Relaxed surfaces of AlNp6O12 (R-3)

Miller indices refer to the conventional cell with roughly a = 10.0 Å, c = 9.5 Å. A slab's termination, or an adsorbate's site, needn't be the most stable one. Unless it was free, the lattice is the bulk crystal's, which may come from another functional.

A (21-31) slab (4 Al, 24 Np and 48 O atoms, net moment 84 μB), relaxed in r2SCAN:
76
Lattice="6.5435 0 0 -3.0711 13.3365 0 0 0 26.7943" pbc="T T F"
O 0.13 0.045 7.904
O 3.482 1.862 7.89
O 0.24 11.335 8
O -0.02 3.703 8.111
O 3.941 9.438 8.502
O -0.198 7.984 8.636
Np 1.408 13.329 8.584
Np 1.522 9.533 8.698
Np 1.225 1.914 8.841
Np 0.904 5.836 8.786
Np -1.896 11.556 8.765
Np 4.553 3.582 8.936
Al 4.539 7.769 9.136
O 2.623 7.37 9.18
O 2.446 3.97 9.381
O 5.046 5.866 9.369
O 2.473 0.05 9.736
O 2.376 11.665 9.698
O 5.307 1.562 9.957
O 1.271 9.532 10.935
O 1.071 5.703 10.995
O 4.561 7.968 10.957
O -1.916 11.382 11.146
O 0.956 2.14 11.283
O 4.885 3.724 11.322
Np 2.477 3.855 11.733
Np 2.334 7.679 11.685
Al 5.548 1.93 11.842
Np -1.049 5.91 11.792
Np 2.051 0.096 11.892
Np 2.506 11.346 11.943
Np -0.882 9.6 12.142
O 3.6 1.65 12.34
O 6.158 0.15 12.417
O 0.429 11.684 12.581
O 3.328 5.977 12.674
O 0.336 7.716 12.792
O 3.252 9.258 13.046
O 5.741 2.336 13.748
O 2.112 3.878 14.002
O -0.879 5.617 14.12
O -1.051 13.247 14.214
O 2.835 11.444 14.378
O -1.152 9.944 14.454
Np 3.331 1.994 14.652
Np -0.058 0.248 14.851
Np 0.398 11.498 14.902
Np 3.498 5.684 15.002
Al 3.444 9.664 14.952
Np 0.115 3.915 15.109
Np -0.028 7.739 15.061
O 4.107 7.87 15.473
O 1.493 9.454 15.511
O 4.365 0.212 15.648
O 4.431 3.626 15.837
O 1.377 5.891 15.799
O 1.178 2.062 15.86
O 3.686 10.032 16.837
O -0.024 11.544 17.058
O -2.999 13.265 17.097
O 3.946 5.728 17.425
O 0.003 7.624 17.413
O -0.174 4.224 17.614
Al 4.453 3.825 17.658
Np 4.439 8.012 17.858
Np 4.345 0.038 18.029
Np 1.545 5.757 18.008
Np 1.224 9.68 17.954
Np 0.927 2.061 18.097
O 2.647 3.61 18.158
Np -2.03 11.601 18.211
O 5.051 2.156 18.293
O 2.469 7.891 18.683
O 2.209 0.259 18.794
O -1.033 9.732 18.905
O 2.319 11.549 18.89

A (0001) slab (4 Al, 24 Np and 48 O atoms, net moment 84 μB), relaxed in r2SCAN:
76
Lattice="9.9515 0 0 4.9757 8.6182 0 0 0 26.6795" pbc="T T F"
O 8.206 0.398 7.867
O 1.217 1.313 7.867
O 5.504 6.908 7.867
O 8.749 4.188 8.034
O 11.902 5.482 8.034
O 9.204 7.566 8.034
Al 0 0 8.646
Np 10.772 3.486 8.553
Np 7.584 6.164 8.553
Np 11.498 7.586 8.553
Np 3.305 0.974 8.726
Np 7.456 2.375 8.726
Np 4.167 5.269 8.726
O 5.687 1.022 9.142
O 3.017 3.182 9.142
O 6.223 4.414 9.142
O 9.48 1.673 9.747
O 13.714 7.373 9.747
O 6.661 8.19 9.747
O 10.515 4.081 10.787
O 8.228 6.09 10.787
O 11.112 7.066 10.787
O 3.604 1.16 11.035
O 7.145 2.541 11.035
O 4.178 4.918 11.035
Np 5.722 0.624 11.669
Np 2.655 3.351 11.669
Np 6.55 4.644 11.669
Al 9.951 5.745 11.796
Np 9.229 2.267 11.857
Np 13.325 6.859 11.857
Np 7.3 8.11 11.857
O 7.958 0.349 12.41
O 1.299 1.552 12.41
O 5.67 6.717 12.41
O 8.809 4.453 12.772
O 11.642 5.402 12.772
O 9.404 7.381 12.772
O 5.524 1.238 13.908
O 3.286 3.216 13.908
O 6.118 4.165 13.908
O 9.257 1.901 14.27
O 13.628 7.067 14.27
O 6.969 8.269 14.27
Np 7.627 0.508 14.822
Np 1.602 1.759 14.822
Np 5.698 6.351 14.822
Al 4.976 2.873 14.883
Np 8.377 3.974 15.011
Np 12.272 5.268 15.011
Np 9.205 7.994 15.011
O 10.749 3.701 15.645
O 7.782 6.077 15.645
O 11.324 7.459 15.645
O 3.816 1.553 15.893
O 6.699 2.528 15.893
O 4.413 4.538 15.893
O 8.266 0.428 16.932
O 1.213 1.245 16.932
O 5.448 6.945 16.932
O 8.704 4.204 17.537
O 11.91 5.436 17.537
O 9.24 7.596 17.537
Al 0 0 18.033
Np 10.76 3.349 17.953
Np 7.472 6.243 17.953
Np 11.622 7.644 17.953
Np 3.429 1.032 18.126
Np 7.343 2.454 18.126
Np 4.155 5.132 18.126
O 5.723 1.052 18.645
O 3.025 3.136 18.645
O 6.179 4.43 18.645
O 9.423 1.71 18.812
O 13.71 7.305 18.812
O 6.721 8.221 18.812

A (10-14) slab (5 Al, 30 Np and 60 O atoms, net moment 105 μB), relaxed in r2SCAN:
95
Lattice="9.9515 0 0 0 11.9101 0 0 0 27.2687" pbc="T T F"
O 7.441 6.875 7.578
O 0.658 8.203 7.882
Np 9.34 6.434 8.249
O 4.326 8.644 8.177
O 8.247 10.124 8.433
Np 2.697 7.325 8.539
O 1.39 5.624 8.648
Np 6.611 8.515 8.731
O 1.252 11.023 8.685
Al 0.017 9.615 9.05
Np 3.389 10.474 9.487
O 8.76 1.751 9.634
O 8.882 7.99 9.759
Np 7.441 11.75 9.823
O 1.935 2.889 9.915
O 5.727 10.309 9.867
Np 0.771 0.905 10.018
O 1.913 8.817 10.009
O 5.485 4.411 10.143
O 9.124 5.128 10.161
O 3.336 6.442 10.459
O 2.875 0.468 10.605
Np 4.165 2.566 10.599
Np 7.538 3.541 10.637
O 9.534 10.782 10.599
O 6.213 1.644 10.704
O 6.162 7.407 10.706
Np 1.493 4.751 10.892
Al 4.947 5.815 11.357
Np 8.347 6.85 11.7
O 3.696 10.077 11.812
O 3.684 4.376 12.014
Np 2.373 8.094 12.128
O 7.177 11.263 12.076
O 0.749 6.438 12.168
Np 5.763 9.234 12.181
O 0.502 0.921 12.269
O 6.593 5.293 12.306
O 4.253 1.541 12.721
O 4.427 7.175 12.749
O 8.161 2.919 12.774
O 8.03 8.796 12.821
Np 9.24 10.776 12.831
O 1.095 3.688 12.938
Np 2.724 11.847 12.945
Np 6.59 1.218 13.239
O 1.327 10.054 13.169
Al 0 2.25 13.634
Np 3.361 3.281 14.03
O 8.625 6.355 14.1
O 8.857 0.812 14.33
Np 7.228 4.562 14.323
Np 0.712 5.633 14.438
O 1.922 7.613 14.447
O 1.79 1.581 14.494
O 5.699 2.958 14.547
O 5.525 9.235 14.52
O 9.45 3.578 15
O 3.359 11.116 14.963
Np 4.188 7.175 15.087
Np 7.578 8.316 15.141
O 9.202 9.971 15.101
O 2.775 5.146 15.193
O 6.267 0.123 15.254
O 6.255 6.332 15.456
Np 1.605 9.56 15.569
Al 5.004 10.594 15.911
Np 8.459 11.659 16.377
Np 2.414 0.959 16.632
O 3.739 2.856 16.564
O 3.79 9.002 16.563
Np 5.787 1.934 16.67
O 7.077 4.031 16.664
O 0.417 5.627 16.669
O 6.615 9.967 16.81
O 4.466 0.088 17.125
O 0.827 11.281 17.108
Np 9.18 3.594 17.251
O 8.038 7.592 17.26
O 8.016 1.61 17.354
Np 2.511 4.659 17.446
O 4.225 6.101 17.401
O 1.069 8.419 17.509
O 1.191 2.748 17.635
Np 6.562 5.936 17.781
Al 9.935 6.794 18.219
Np 3.34 7.894 18.537
O 8.699 5.386 18.583
O 8.562 10.785 18.62
Np 7.255 9.084 18.73
O 1.704 6.285 18.836
Np 0.611 9.975 19.019
O 5.625 7.765 19.091
O 9.294 8.206 19.387
O 2.51 9.534 19.691

A (10-10) slab (4 Al, 24 Np and 48 O atoms, net moment 84 μB), relaxed in r2SCAN:
76
Lattice="9.3948 0 0 0 9.9515 0 0 0 27.1601" pbc="T T F"
O 8.07 1.332 7.943
O 3.817 1.349 8.133
Np 6.041 1.329 8.13
O 5.37 9.149 8.206
O 0.975 9.311 8.269
Np 3.144 9.244 8.746
Np 0.143 7.209 8.854
O 7.402 6.199 8.99
O 2.513 7.115 8.983
O 5.633 3.378 9.347
O 0.872 2.842 9.613
Np 9.336 0.811 9.673
Np 3.091 2.627 9.839
Al 6.39 4.966 9.761
O 6.641 0.639 10.129
Np 6.311 8.227 10.101
O 8.705 8.608 10.346
O 2.127 0.497 10.532
O 5.235 6.056 10.593
O 4.069 8.727 10.809
O 0.71 6.271 10.865
Np 3.073 6.569 11.046
O 2.602 4.323 11.22
O 7.26 4.411 11.214
Np 0.182 4.125 11.477
O 8.669 1.949 11.681
Np 6.36 2.247 11.673
O 4.09 1.746 11.765
Al 3.088 9.913 12.163
O 6.819 7.866 12.361
O 2.107 8.277 12.523
Np 9.313 7.596 12.586
Np 6.229 5.757 12.943
O 3.868 5.788 13.079
Np 3.225 3.442 13.302
O 5.655 3.688 13.449
O 2.158 1.152 13.472
O 8.368 5.561 13.502
O 6.871 1.288 13.711
O 0.973 3.824 13.688
O 4.158 9.366 13.658
Np 9.302 1.534 13.858
O 8.659 9.139 14.081
Np 6.297 9.17 14.217
O 1.024 6.65 14.637
Np 3.213 7.331 14.574
O 5.707 7.062 14.799
Al 0.044 5.014 14.997
O 8.437 3.229 15.395
Np 6.167 2.729 15.487
O 3.858 3.027 15.479
Np 2.949 0.851 15.683
O 5.266 0.565 15.946
O 0.529 0.652 15.94
Np 0.059 8.358 16.114
O 2.421 8.656 16.295
O 8.458 6.2 16.351
O 1.004 4.479 16.628
O 7.292 8.871 16.567
O 3.822 6.319 16.814
O 5.885 4.337 17.032
Np 6.215 6.7 17.059
Np 0.041 2.349 17.321
Al 6.137 0.01 17.399
O 2.259 2.134 17.547
Np 3.19 4.165 17.487
O 6.893 1.597 17.813
O 0.618 7.812 18.177
O 5.124 8.728 18.17
Np 2.989 7.718 18.306
Np 9.382 5.683 18.414
O 2.157 5.617 18.891
Np 6.485 3.647 19.03
O 8.71 3.627 19.027
O 7.156 5.778 18.954
O 4.457 3.644 19.217

A (11-23) slab (4 Al, 24 Np and 48 O atoms, net moment 84 μB), relaxed in r2SCAN with the first 30 atoms held:
76
Lattice="6.5435 0 0 1.0237 15.4866 0 0 0 25.7372" pbc="T T F"
Np 2.351 4.539 10.891
O 0.241 3.431 11.073
O 4.626 5.501 11.089
Np 6.534 1.214 11.307
O 4.097 0.758 11.433
O 1.057 14.435 11.455
O 5.617 11.431 11.746
Np 5.469 13.817 11.784
Np 3.524 10.566 11.893
O 3.375 12.951 11.931
O 3.872 8.138 12.244
O 1.392 9.947 12.222
Np 1.435 7.682 12.37
O 3.343 3.395 12.588
O 1.184 5.465 12.605
Np 5.618 4.357 12.786
O 1.553 1.045 12.951
Al 3.472 1.501 13.164
O 5.392 1.956 13.377
Np 2.351 14.131 13.541
O 6.784 13.023 13.723
O 4.626 15.093 13.74
Np 6.534 10.806 13.957
O 6.577 8.541 14.105
O 4.097 10.35 14.083
O 4.594 5.537 14.397
Np 4.445 7.922 14.435
Np 2.5 4.671 14.543
O 2.351 7.056 14.581
O 0.368 4.053 14.873
O 3.628 12.768 7.767
Np 3.355 10.446 8.263
O 6.953 13.625 8.304
O 1.343 9.169 8.374
Al 5.302 13.046 8.395
O 5.505 11.316 8.685
O 5.221 6.607 8.836
Np 0.835 7.13 8.821
O 1.025 5.022 8.98
O 5.512 1.778 9.281
Np 5.472 4.234 9.261
Np 3.555 1.062 9.367
O 3.323 3.293 9.433
Np 2.245 13.663 9.467
O 4.693 14.191 9.642
O 1.539 0.564 9.765
O 4.358 9.248 9.935
O 2.211 11.359 9.883
Np 6.676 10.228 10.119
O 2.54 6.945 10.298
Al 4.453 7.399 10.468
O 6.413 7.84 10.74
O 2.85 2.18 14.863
Np 0.381 1.768 15.074
O 3.398 13.047 15.291
O 1.144 15.068 15.325
Np 5.633 13.975 15.49
O 1.589 10.669 15.58
Al 3.524 11.167 15.842
O 5.452 11.57 16.027
Np 1.366 8.196 16.363
O 3.657 9.341 16.404
Np 5.434 4.841 16.456
O 5.443 2.502 16.603
O 5.681 7.123 16.6
O 3.319 4.245 16.665
Np 3.383 1.988 16.937
O 4.652 15.251 16.933
O 1.398 1.261 17.084
Np 2.504 14.299 17.105
O 6.951 13.493 17.403
Np 7.171 11.382 17.49
O 2.775 11.912 17.504
O 2.661 7.284 17.809
Np 4.536 8.319 18.047
O 6.657 9.373 18.012

A (01-12) slab (3 Al, 18 Np and 36 O atoms, net moment 63 μB), relaxed in r2SCAN:
57
Lattice="6.5435 0 0 0 9.9515 0 0 0 28.6086" pbc="T T F"
O 0.823 1.147 7.667
Np 0.825 9.249 8.558
O 5.198 8.769 8.82
Np 6.443 2.481 9.11
O 0.989 7.247 9.249
O 4.428 1.697 9.321
Np 5.407 6.624 9.774
O 5.622 4.297 10.084
O 2.524 9.493 10.102
Al 4.432 9.906 10.185
O 3.285 5.625 10.254
O 6.424 0.43 10.372
Np 3.552 3.368 10.669
O 1.358 2.813 10.927
Np 2.294 7.227 11.234
O 4.511 8.212 11.261
O 0.19 6.303 11.676
O 3.859 1.096 11.763
Np 1.477 0.726 11.911
Np 6.525 4.201 12.515
O 1.205 8.613 12.711
O 4.196 3.744 12.824
O 3.258 6.613 13.249
O 0.058 1.955 13.268
Np 5.563 7.59 13.254
Np 4.492 1.555 13.843
O 2.37 0.723 14.155
O 1.572 4.418 14.207
Al 3.472 4.976 14.304
O 5.373 5.534 14.401
O 4.575 9.229 14.454
Np 2.453 8.396 14.766
O 0.344 7.997 15.341
Np 1.382 2.362 15.355
O 3.687 3.339 15.359
O 2.749 6.208 15.785
O 5.739 1.339 15.897
Np 0.42 5.751 16.093
Np 5.467 9.226 16.698
O 3.086 8.856 16.846
O 0.212 3.648 16.932
O 2.434 1.74 17.347
Np 4.651 2.724 17.375
O 5.587 7.139 17.682
Np 3.393 6.583 17.94
O 0.521 9.521 18.236
Al 2.513 0.046 18.423
O 3.66 4.326 18.354
O 4.421 0.458 18.506
O 1.323 5.655 18.525
Np 1.538 3.328 18.834
O 2.517 8.255 19.288
O 5.956 2.704 19.359
Np 0.502 7.471 19.499
O 1.747 1.183 19.789
Np 6.12 0.703 20.05
O 6.122 8.805 20.941
